Relaxed crystal structures

Ca3Ga4 (Immm), relaxed in r2SCAN:
{"group": "Immm", "cell": {"a": 4.362, "b": 4.267, "c": 18.609}, "sites": [["Ca", "2a", 0, 0, 0], ["Ca", "4j", 0.5, 0, 0.3147], ["Ga", "4i", 0, 0, 0.434], ["Ga", "4j", 0.5, 0, 0.1378]]}

Mg7Ga (Pmmn), relaxed in r2SCAN:
{"group": "Pmmn", "origin": 2, "cell": {"a": 6.238, "b": 5.045, "c": 10.84}, "sites": [["Ga", "2a", 0.25, 0.25, 0.0823], ["Mg", "2a", 0.25, 0.25, 0.588], ["Mg", "2b", 0.25, 0.75, 0.9215], ["Mg", "2b", 0.25, 0.75, 0.4196], ["Mg", "4f", 0.0036, 0.25, 0.3252], ["Mg", "4f", -0.0025, 0.25, 0.8414]]}

Mg7Ga (P-3m1), no spin, relaxed in r2SCAN:
{"group": "P-3m1", "cell": {"a": 6.25, "c": 10.109}, "sites": [["Ga", "2d", "1/3", "2/3", 0.1222], ["Mg", "2d", "1/3", "2/3", 0.6209], ["Mg", "6i", 0.8304, 0.1696, 0.121], ["Mg", "6i", 0.8326, 0.1674, 0.6311]]}

CaGa2 (P63/mmc), relaxed in PBEsol:
{"group": "P6_3/mmc", "cell": {"a": 4.43, "c": 7.204}, "sites": [["Ca", "2b", 0, 0, 0.25], ["Ga", "4f", "1/3", "2/3", 0.0431]]}

CaMg6Ga2 (P4/mmm), relaxed in r2SCAN:
{"group": "P4/mmm", "cell": {"a": 4.454, "c": 10.294}, "sites": [["Ca", "1a", 0, 0, 0], ["Mg", "1b", 0, 0, 0.5], ["Mg", "1d", 0.5, 0.5, 0.5], ["Mg", "4i", 0, 0.5, 0.2772], ["Ga", "2h", 0.5, 0.5, 0.1189]]}

CaMg6Ga2 (R-3m), relaxed in r2SCAN:
{"group": "R-3m", "cell": {"a": 6.195, "c": 19.809}, "sites": [["Ca", "3a", 0, 0, 0], ["Ga", "6c", 0, 0, 0.3328], ["Mg", "18h", 0.5006, 0.4994, 0.1055]]}

CaMg6Ga2 (C2/m), relaxed in r2SCAN:
{"group": "C2/m", "cell": {"a": 10.562, "b": 6.342, "c": 6.906, "beta": 112.39}, "sites": [["Ca", "2a", 0, 0, 0], ["Ga", "4i", 0.2865, 0, 0.0003], ["Mg", "4i", 0.5598, 0, 0.2454], ["Mg", "8j", 0.3386, 0.2547, 0.3546]]}
